Relaxed structures from a DFT study of P(OMe)3 adsorbed on hydroxylated α-Al2O3(0001), with 15.3 bridging OH per nm²

They can include metastable forms and reference structures, such as a clean host or a free molecule. Learned potentials proposed many of the starting structures, and made any amorphous part.

The free adsorbate (C3H9O3P), relaxed in r2SCAN+rVV10:
16
C3H9O3P
P 0.613 -0.672 0.429
C -1.919 -1.343 0.34
O -0.979 -0.268 0.306
H -2.879 -0.927 0.641
H -1.617 -2.112 1.057
H -2.017 -1.799 -0.648
C 0.792 -0.056 -2.158
O 1.041 -0.986 -1.09
H 1.538 0.738 -2.141
H -0.204 0.379 -2.067
H 0.868 -0.619 -3.085
C 0.937 1.56 1.742
O 1.166 0.858 0.521
H -0.104 1.884 1.806
H 1.592 2.429 1.74
H 1.173 0.934 2.608

A slab (Al49C3H30O87P), relaxed in r2SCAN+rVV10 with the first 35 atoms held:
170
Lattice="12.5758 0 0 -6.2879 10.891 0 0 0 28" pbc="T T F"
Al 0.001 0 5
Al 8.085 1.556 5
Al 3.594 3.112 5
Al -0.897 4.668 5
Al 7.187 6.224 5
Al 2.696 7.78 5
Al -1.796 9.335 5
O 11.002 0.59 5.137
O 1.299 1.069 5.137
O 3.871 1.453 5.137
O 6.511 2.146 5.137
O 9.383 2.625 5.137
O -0.621 3.009 5.137
O 2.019 3.702 5.137
O 4.892 4.181 5.137
O 7.464 4.565 5.137
O -2.472 5.258 5.137
O 0.401 5.737 5.137
O 2.972 6.121 5.137
O 5.612 6.814 5.137
O -4.091 7.293 5.137
O -1.519 7.677 5.137
O 1.121 8.369 5.137
O 3.994 8.848 5.137
O 6.565 9.233 5.137
O -3.37 9.925 5.137
O -0.498 10.404 5.137
O 2.074 10.789 5.137
Al 5.391 1.038 6.002
Al 0.899 2.594 6.002
Al 8.984 4.149 6.002
Al 4.492 5.705 6.002
Al 0.001 7.261 6.002
Al -4.49 8.817 6.002
Al 3.594 10.373 6.002
Al 2.694 0.52 6.281
Al 10.781 2.075 6.281
Al 6.289 3.631 6.281
Al 1.797 5.187 6.281
Al -2.695 6.742 6.28
Al 5.391 8.299 6.281
Al 0.9 9.854 6.281
O 4.276 0.067 7.279
O 6.79 0.558 7.278
O 9.6 0.931 7.28
O -0.217 1.623 7.28
O 2.298 2.117 7.277
O 5.109 2.489 7.279
O 7.87 3.174 7.282
O 10.382 3.671 7.277
O 0.614 4.047 7.278
O 3.378 4.733 7.281
O 5.89 5.226 7.277
O 8.698 5.599 7.278
O -1.116 6.291 7.282
O 1.398 6.784 7.279
O 4.208 7.156 7.28
O 6.969 7.844 7.278
O -3.094 8.339 7.279
O -0.285 8.712 7.281
O 2.479 9.399 7.282
O 4.995 9.893 7.28
O -4.776 10.267 7.279
Al 7.185 6.223 8.148
Al -1.799 9.338 8.147
Al 0.002 0.003 8.158
Al 8.09 1.55 8.151
Al 3.595 3.111 8.154
Al -0.898 4.667 8.15
Al 2.696 7.777 8.152
Al 5.389 1.039 8.609
Al 0.897 2.598 8.612
Al 8.982 4.145 8.61
Al 4.487 5.703 8.611
Al -0.008 7.265 8.613
Al -4.494 8.819 8.608
Al 3.599 10.37 8.614
O 8.366 0.117 9.465
O 11.195 0.468 9.471
O 1.111 0.966 9.459
O 3.873 1.685 9.459
O 6.701 2.026 9.47
O 9.204 2.517 9.469
O -0.621 3.239 9.461
O 2.205 3.597 9.465
O 4.707 4.075 9.468
O 7.457 4.775 9.46
O -2.293 5.146 9.464
O 0.211 5.638 9.466
O 2.969 6.345 9.465
O 5.793 6.692 9.468
O 8.286 7.184 9.462
O -1.533 7.906 9.468
O 1.303 8.257 9.473
O 3.81 8.741 9.472
O 6.571 9.442 9.472
O -3.19 9.827 9.465
O -0.678 10.299 9.461
Al 2.696 0.55 10.39
Al 10.799 2.067 10.382
Al 6.288 3.61 10.387
Al 1.794 5.189 10.385
Al -2.716 6.745 10.386
Al 5.398 8.289 10.392
Al 0.903 9.852 10.388
Al 0.011 0.003 10.739
Al 8.078 1.569 10.723
Al 3.576 3.141 10.731
Al -0.928 4.702 10.72
Al 7.153 6.199 10.716
Al 2.676 7.799 10.724
Al -1.812 9.367 10.707
O 4.09 0.001 11.61
O 6.95 0.44 11.614
H 4.838 0.622 11.635
O 9.62 1.092 11.567
O -0.412 1.54 11.614
O 2.426 2.031 11.577
H 0.357 2.135 11.642
O 5.116 2.64 11.566
O 7.676 3.093 11.63
O -2.033 3.557 11.622
H 8.425 3.714 11.618
O 0.613 4.231 11.569
O 3.172 4.663 11.632
O 6.029 5.079 11.608
H 3.923 5.28 11.649
O 8.704 5.782 11.557
O -1.341 6.24 11.602
O 1.553 6.671 11.621
H -0.602 6.872 11.624
O 4.216 7.32 11.572
O -3.021 8.289 11.587
O -0.288 8.874 11.568
O 2.274 9.32 11.632
O 5.175 9.762 11.622
O -4.733 10.551 11.634
O 6.744 7.702 11.652
H 7.592 8.161 11.689
H 3.025 9.938 11.651
H -4.318 9.695 11.784
H 7.352 0.142 12.434
H 2.658 1.668 12.433
H -1.593 3.245 12.417
H 6.419 4.819 12.446
H 1.978 6.367 12.427
H 9.801 1.342 12.472
H 5.275 2.894 12.474
H 0.801 4.469 12.476
H 8.904 5.958 12.484
H 4.385 7.59 12.474
H -2.758 8.042 12.487
H -0.144 9.128 12.479
H 5.579 9.502 12.454
H -0.774 6.002 13.789
H 8.781 3.946 13.924
H -2.671 10.106 13.86
O -3.242 5.861 14.335
O -2.63 8.13 14.342
H 0.197 7.311 14.488
C 9.241 4.492 14.746
C -0.292 6.358 14.701
C -2.681 9.503 14.768
H -2.339 4.085 14.945
H 0.45 5.645 15.06
H -3.595 9.695 15.335
H -1.812 9.744 15.385
P -2.778 6.954 15.473
H 8.629 4.396 15.647
O -1.249 6.533 15.767

A slab (Al49C3H30O87P), relaxed in r2SCAN+rVV10 with the first 35 atoms held:
170
Lattice="12.5758 0 0 -6.2879 10.891 0 0 0 28" pbc="T T F"
Al 0.001 0 5
Al 8.085 1.556 5
Al 3.594 3.112 5
Al -0.897 4.668 5
Al 7.187 6.224 5
Al 2.696 7.78 5
Al -1.796 9.335 5
O 11.002 0.59 5.137
O 1.299 1.069 5.137
O 3.871 1.453 5.137
O 6.511 2.146 5.137
O 9.383 2.625 5.137
O -0.621 3.009 5.137
O 2.019 3.702 5.137
O 4.892 4.181 5.137
O 7.464 4.565 5.137
O -2.472 5.258 5.137
O 0.401 5.737 5.137
O 2.972 6.121 5.137
O 5.612 6.814 5.137
O -4.091 7.293 5.137
O -1.519 7.677 5.137
O 1.121 8.369 5.137
O 3.994 8.848 5.137
O 6.565 9.233 5.137
O -3.37 9.925 5.137
O -0.498 10.404 5.137
O 2.074 10.789 5.137
Al 5.391 1.038 6.002
Al 0.899 2.594 6.002
Al 8.984 4.149 6.002
Al 4.492 5.705 6.002
Al 0.001 7.261 6.002
Al -4.49 8.817 6.002
Al 3.594 10.373 6.002
Al 2.694 0.52 6.281
Al 10.781 2.075 6.281
Al 6.289 3.63 6.281
Al 1.797 5.187 6.282
Al -2.695 6.742 6.281
Al 5.39 8.299 6.281
Al 0.899 9.854 6.281
O 4.275 0.067 7.279
O 6.79 0.558 7.276
O 9.6 0.931 7.279
O -0.217 1.623 7.279
O 2.298 2.117 7.276
O 5.109 2.49 7.278
O 7.87 3.175 7.281
O 10.382 3.671 7.277
O 0.614 4.048 7.278
O 3.378 4.734 7.281
O 5.891 5.226 7.278
O 8.698 5.6 7.279
O -1.117 6.291 7.283
O 1.398 6.784 7.28
O 4.209 7.156 7.28
O 6.969 7.843 7.28
O -3.093 8.338 7.279
O -0.285 8.711 7.281
O 2.479 9.399 7.282
O 4.995 9.893 7.279
O -4.776 10.267 7.279
Al 7.187 6.222 8.147
Al -1.798 9.338 8.147
Al 0.002 0.003 8.155
Al 8.09 1.55 8.151
Al 3.595 3.11 8.153
Al -0.898 4.667 8.152
Al 2.696 7.777 8.152
Al 5.39 1.039 8.608
Al 0.896 2.599 8.612
Al 8.983 4.144 8.611
Al 4.487 5.703 8.611
Al -0.008 7.265 8.614
Al -4.493 8.819 8.608
Al 3.598 10.371 8.614
O 8.365 0.116 9.465
O 11.195 0.468 9.47
O 1.111 0.967 9.455
O 3.873 1.686 9.455
O 6.701 2.026 9.466
O 9.204 2.514 9.466
O -0.622 3.239 9.461
O 2.205 3.598 9.465
O 4.708 4.076 9.468
O 7.46 4.777 9.461
O -2.296 5.147 9.467
O 0.21 5.638 9.466
O 2.97 6.346 9.465
O 5.792 6.692 9.474
O 8.288 7.187 9.468
O -1.532 7.906 9.472
O 1.3 8.256 9.476
O 3.811 8.741 9.47
O 6.57 9.441 9.47
O -3.191 9.823 9.467
O -0.678 10.299 9.458
Al 2.698 0.552 10.387
Al 10.798 2.067 10.387
Al 6.289 3.608 10.383
Al 1.794 5.188 10.384
Al -2.713 6.742 10.392
Al 5.398 8.29 10.391
Al 0.902 9.852 10.393
Al 0.011 0.005 10.733
Al 8.078 1.57 10.722
Al 3.576 3.142 10.731
Al -0.929 4.699 10.723
Al 7.153 6.197 10.714
Al 2.676 7.8 10.722
Al -1.811 9.369 10.705
O 4.088 0.002 11.605
O 6.949 0.442 11.612
H 4.833 0.625 11.634
O 9.618 1.09 11.567
O -0.411 1.537 11.614
O 2.428 2.03 11.578
H 0.353 2.137 11.647
O 5.116 2.639 11.56
O 7.672 3.09 11.627
O -2.041 3.554 11.611
O 0.614 4.23 11.568
O 3.172 4.663 11.631
O 6.038 5.074 11.619
O 8.699 5.789 11.577
O -1.342 6.234 11.607
O 1.557 6.67 11.621
H -0.598 6.858 11.634
O 4.216 7.325 11.58
O -3.004 8.286 11.612
O -0.292 8.887 11.582
O 2.277 9.32 11.631
O 5.176 9.764 11.62
H 3.023 9.944 11.648
O -4.734 10.548 11.623
H 8.426 3.704 11.654
H 3.925 5.278 11.656
O 6.748 7.704 11.655
H 7.601 8.154 11.696
H -4.31 9.695 11.768
H 7.345 0.157 12.44
H 2.673 1.666 12.431
H -1.643 3.267 12.436
H 6.466 4.759 12.419
H 1.99 6.355 12.418
H 9.79 1.345 12.473
H 5.283 2.872 12.473
H 0.799 4.464 12.476
H 8.835 6.067 12.49
H 4.351 7.643 12.473
H -2.66 8.025 12.479
H -0.206 9.222 12.475
H 5.576 9.514 12.456
H 0.129 7.413 13.792
H 6.611 6.58 13.852
H -3.18 10.032 13.891
H -4.798 9.294 13.965
H -0.821 5.973 14.173
O 8.574 6.856 14.308
O -1.79 7.81 14.367
C -0.607 6.998 14.479
C -4.022 9.797 14.543
C 7.244 6.528 14.738
H -4.424 10.71 14.975
H 7.222 5.525 15.17
P -2.985 7.503 15.445
H -0.226 7.022 15.502
H 6.882 7.246 15.478
O -3.61 8.966 15.65

A slab (Al49C3H30O87P), relaxed in r2SCAN+rVV10 with the first 35 atoms held:
170
Lattice="12.5758 0 0 -6.2879 10.891 0 0 0 28" pbc="T T F"
Al 0.001 0 5
Al 8.085 1.556 5
Al 3.594 3.112 5
Al -0.897 4.668 5
Al 7.187 6.224 5
Al 2.696 7.78 5
Al -1.796 9.335 5
O 11.002 0.59 5.137
O 1.299 1.069 5.137
O 3.871 1.453 5.137
O 6.511 2.146 5.137
O 9.383 2.625 5.137
O -0.621 3.009 5.137
O 2.019 3.702 5.137
O 4.892 4.181 5.137
O 7.464 4.565 5.137
O -2.472 5.258 5.137
O 0.401 5.737 5.137
O 2.972 6.121 5.137
O 5.612 6.814 5.137
O -4.091 7.293 5.137
O -1.519 7.677 5.137
O 1.121 8.369 5.137
O 3.994 8.848 5.137
O 6.565 9.233 5.137
O -3.37 9.925 5.137
O -0.498 10.404 5.137
O 2.074 10.789 5.137
Al 5.391 1.038 6.002
Al 0.899 2.594 6.002
Al 8.984 4.149 6.002
Al 4.492 5.705 6.002
Al 0.001 7.261 6.002
Al -4.49 8.817 6.002
Al 3.594 10.373 6.002
Al 2.695 0.519 6.281
Al 10.78 2.075 6.28
Al 6.289 3.631 6.281
Al 1.796 5.188 6.281
Al -2.693 6.742 6.281
Al 5.391 8.298 6.28
Al 0.899 9.854 6.281
O 4.272 0.067 7.284
O 6.787 0.559 7.278
O 9.597 0.932 7.279
O -0.217 1.621 7.278
O 2.296 2.115 7.279
O 5.104 2.488 7.28
O 7.869 3.176 7.281
O 10.384 3.67 7.28
O 0.613 4.044 7.279
O 3.377 4.734 7.279
O 5.892 5.226 7.277
O 8.702 5.599 7.28
O -1.115 6.29 7.281
O 1.399 6.784 7.278
O 4.21 7.157 7.278
O 6.972 7.842 7.282
O -3.092 8.339 7.28
O -0.284 8.714 7.278
O 2.48 9.401 7.28
O 4.993 9.893 7.277
O -4.775 10.267 7.279
Al 0.001 -0.001 8.144
Al 8.084 1.554 8.15
Al 3.591 3.114 8.15
Al -0.896 4.669 8.157
Al 7.191 6.218 8.151
Al 2.696 7.777 8.154
Al -1.794 9.335 8.153
Al 5.381 1.042 8.614
Al 0.898 2.596 8.609
Al 8.987 4.148 8.613
Al 4.491 5.706 8.609
Al -0.001 7.265 8.614
Al -4.49 8.812 8.611
Al 3.587 10.369 8.609
O 8.359 0.122 9.463
O 11.18 0.468 9.466
O 1.102 0.961 9.462
O 3.858 1.681 9.471
O 6.692 2.034 9.469
O 9.199 2.519 9.469
O -0.618 3.219 9.469
O 2.201 3.6 9.465
O 4.712 4.075 9.459
O 7.467 4.785 9.464
O -2.28 5.135 9.473
O 0.212 5.633 9.462
O 2.974 6.353 9.456
O 5.803 6.695 9.467
O 8.306 7.184 9.469
O -1.52 7.906 9.464
O 1.306 8.264 9.466
O 3.809 8.743 9.466
O 6.564 9.445 9.462
O -3.195 9.814 9.475
O -0.689 10.304 9.467
Al 2.678 0.524 10.391
Al 10.783 2.066 10.383
Al 6.292 3.629 10.388
Al 1.802 5.215 10.391
Al -2.677 6.734 10.385
Al 5.39 8.279 10.382
Al 0.897 9.856 10.386
Al 8.063 1.576 10.719
Al 3.579 3.145 10.714
Al -0.889 4.669 10.736
Al 7.178 6.239 10.723
Al 2.678 7.81 10.731
Al -1.825 9.367 10.725
Al 6.254 10.869 10.707
O 4.053 0.012 11.615
O 6.936 0.449 11.609
H 4.796 0.638 11.643
O 9.602 1.099 11.575
O -0.444 1.486 11.636
O 2.377 2.061 11.591
O 5.105 2.653 11.569
O 7.665 3.096 11.629
O -2.011 3.537 11.625
H 8.411 3.719 11.649
O 0.652 4.334 11.629
O 3.188 4.669 11.607
O 6.048 5.109 11.608
H 3.936 5.288 11.639
O 8.718 5.76 11.569
O -1.31 6.204 11.619
O 1.534 6.699 11.583
H -0.54 6.798 11.644
O 4.219 7.31 11.561
O 6.773 7.759 11.632
O -2.932 8.222 11.624
O -0.283 8.896 11.569
O 2.273 9.332 11.631
O 5.137 9.748 11.61
O -4.78 10.461 11.587
H 0.39 1.971 11.68
H 7.527 8.371 11.659
H 3.021 9.952 11.655
H 1.083 3.516 11.899
H 7.335 0.161 12.433
H -1.596 3.26 12.446
H 6.434 4.822 12.439
H 1.795 6.329 12.429
H -2.501 7.906 12.423
H 5.565 9.439 12.412
H 9.74 1.411 12.47
H 2.621 1.798 12.488
H 5.252 2.911 12.478
H 8.885 6.021 12.474
H 4.384 7.547 12.473
H -0.089 9.131 12.476
H -4.651 10.794 12.482
H 11.988 0.618 13.79
H -2.625 10.229 13.825
H -0.016 4.436 13.937
O 2.28 0.759 14.228
O 0.885 2.646 14.269
H 6.227 9.937 14.453
C 12.044 0.004 14.692
C 0.057 3.713 14.749
C -3.171 10.578 14.699
H -0.936 3.335 15.01
H -3.783 9.773 15.115
H 4.759 10.712 15.09
P 1.478 1.619 15.386
H 3.809 0.048 15.463
H 0.497 4.185 15.631
O 0.226 0.655 15.731

A slab (Al49C3H30O87P), relaxed in r2SCAN+rVV10 with the first 35 atoms held:
170
Lattice="12.5758 0 0 -6.2879 10.891 0 0 0 28" pbc="T T F"
Al 0.001 0 5
Al 8.085 1.556 5
Al 3.594 3.112 5
Al -0.897 4.668 5
Al 7.187 6.224 5
Al 2.696 7.78 5
Al -1.796 9.335 5
O 11.002 0.59 5.137
O 1.299 1.069 5.137
O 3.871 1.453 5.137
O 6.511 2.146 5.137
O 9.383 2.625 5.137
O -0.621 3.009 5.137
O 2.019 3.702 5.137
O 4.892 4.181 5.137
O 7.464 4.565 5.137
O -2.472 5.258 5.137
O 0.401 5.737 5.137
O 2.972 6.121 5.137
O 5.612 6.814 5.137
O -4.091 7.293 5.137
O -1.519 7.677 5.137
O 1.121 8.369 5.137
O 3.994 8.848 5.137
O 6.565 9.233 5.137
O -3.37 9.925 5.137
O -0.498 10.404 5.137
O 2.074 10.789 5.137
Al 5.391 1.038 6.002
Al 0.899 2.594 6.002
Al 8.984 4.149 6.002
Al 4.492 5.705 6.002
Al 0.001 7.261 6.002
Al -4.49 8.817 6.002
Al 3.594 10.373 6.002
Al 2.695 0.519 6.28
Al 10.78 2.075 6.281
Al 6.289 3.631 6.28
Al 1.797 5.187 6.281
Al -2.694 6.742 6.281
Al 5.39 8.298 6.281
Al 0.899 9.854 6.28
O 4.276 0.066 7.28
O 6.79 0.559 7.278
O 9.598 0.933 7.28
O -0.216 1.621 7.281
O 2.298 2.114 7.276
O 5.107 2.488 7.278
O 7.869 3.177 7.281
O 10.382 3.671 7.278
O 0.614 4.044 7.278
O 3.377 4.733 7.278
O 5.891 5.228 7.278
O 8.7 5.601 7.279
O -1.115 6.289 7.28
O 1.399 6.784 7.278
O 4.209 7.157 7.279
O 6.97 7.845 7.282
O -3.092 8.339 7.278
O -0.283 8.713 7.278
O 2.479 9.4 7.282
O 4.992 9.894 7.279
O -4.775 10.268 7.28
Al 8.087 1.555 8.15
Al 3.593 3.111 8.147
Al -1.795 9.334 8.148
Al -0.897 4.667 8.154
Al 7.188 6.222 8.152
Al 2.696 7.777 8.153
Al -6.287 10.89 8.152
Al 5.389 1.039 8.609
Al 0.896 2.595 8.61
Al 8.983 4.152 8.611
Al 4.488 5.707 8.611
Al -0.002 7.26 8.611
Al -4.495 8.817 8.611
Al 3.591 10.371 8.613
O 8.361 0.12 9.466
O 11.185 0.478 9.471
O 1.112 0.965 9.467
O 3.87 1.675 9.461
O 6.696 2.033 9.467
O 9.197 2.521 9.466
O -0.624 3.231 9.462
O 2.205 3.586 9.461
O 4.711 4.074 9.46
O 7.464 4.789 9.464
O -2.287 5.145 9.47
O 0.212 5.63 9.461
O 2.968 6.344 9.458
O 5.795 6.7 9.472
O 8.299 7.189 9.467
O -1.52 7.902 9.464
O 1.301 8.26 9.47
O 3.805 8.743 9.47
O 6.563 9.456 9.466
O -3.187 9.815 9.466
O -0.684 10.302 9.465
Al 2.696 0.52 10.383
Al 10.781 2.076 10.386
Al 6.292 3.63 10.382
Al 1.792 5.182 10.393
Al -2.691 6.74 10.386
Al 5.388 8.297 10.393
Al 0.899 9.852 10.385
Al 12.554 0.02 10.724
Al 8.065 1.577 10.72
Al 3.575 3.132 10.712
Al -0.911 4.688 10.729
Al 7.165 6.245 10.724
Al 2.668 7.789 10.725
Al -1.822 9.355 10.714
O 6.945 0.443 11.617
H 4.822 0.603 11.641
O 9.605 1.102 11.572
O -0.415 1.549 11.629
O 2.457 2.002 11.615
H 0.331 2.174 11.617
O 5.117 2.653 11.563
O 7.665 3.098 11.629
O -2.044 3.557 11.611
H 8.42 3.711 11.647
O 0.626 4.212 11.565
O 3.182 4.658 11.6
O 6.047 5.107 11.618
H 3.92 5.29 11.613
O 8.707 5.768 11.57
O -1.318 6.214 11.629
O 1.545 6.661 11.598
H -0.555 6.818 11.645
O 4.213 7.32 11.567
O 6.764 7.766 11.632
O -2.944 8.224 11.609
O -0.285 8.893 11.581
O 2.274 9.318 11.633
O 5.141 9.781 11.614
H 3.033 9.926 11.648
O -4.766 10.437 11.567
O -2.218 10.878 11.627
H 7.518 8.379 11.65
H 7.37 0.158 12.43
H 2.876 1.699 12.424
H -1.648 3.285 12.443
H 6.471 4.807 12.426
H -2.539 7.935 12.43
H 5.532 9.486 12.44
H 9.766 1.38 12.473
H 5.296 2.905 12.468
H 0.827 4.437 12.481
H 8.875 6.031 12.474
H 1.881 6.393 12.461
H 4.351 7.547 12.486
H -0.176 9.248 12.463
H -4.594 10.692 12.473
H 3.793 4.45 13.737
H 0.597 2.494 13.895
H 1.462 8.472 13.868
H 0.133 7.31 14.066
O 1.296 4.353 14.351
H 4.733 5.779 14.446
O 2.062 6.643 14.509
C 1.065 7.681 14.502
C 4.289 4.802 14.643
C 1.078 2.991 14.737
H 2.03 2.499 14.954
H 5.065 4.108 14.965
P 1.836 5.382 15.526
H 0.887 8.047 15.516
H 0.437 2.933 15.621
O 3.355 4.907 15.737

The free adsorbate (C3H9O3P), relaxed in r2SCAN+rVV10:
16
C3H9O3P
P -0.709 0.104 0.598
C -1.246 -2.345 -0.075
O -1.013 -1.018 -0.548
H -1.65 -2.913 -0.91
H -1.965 -2.353 0.749
H -0.315 -2.808 0.262
C 1.847 -0.299 -0.053
O 0.849 -0.171 0.972
H 2.76 -0.628 0.438
H 2.015 0.66 -0.544
H 1.541 -1.031 -0.802
C -0.413 2.616 0.014
O -0.612 1.302 -0.507
H -0.571 3.31 -0.809
H 0.604 2.736 0.398
H -1.122 2.839 0.815
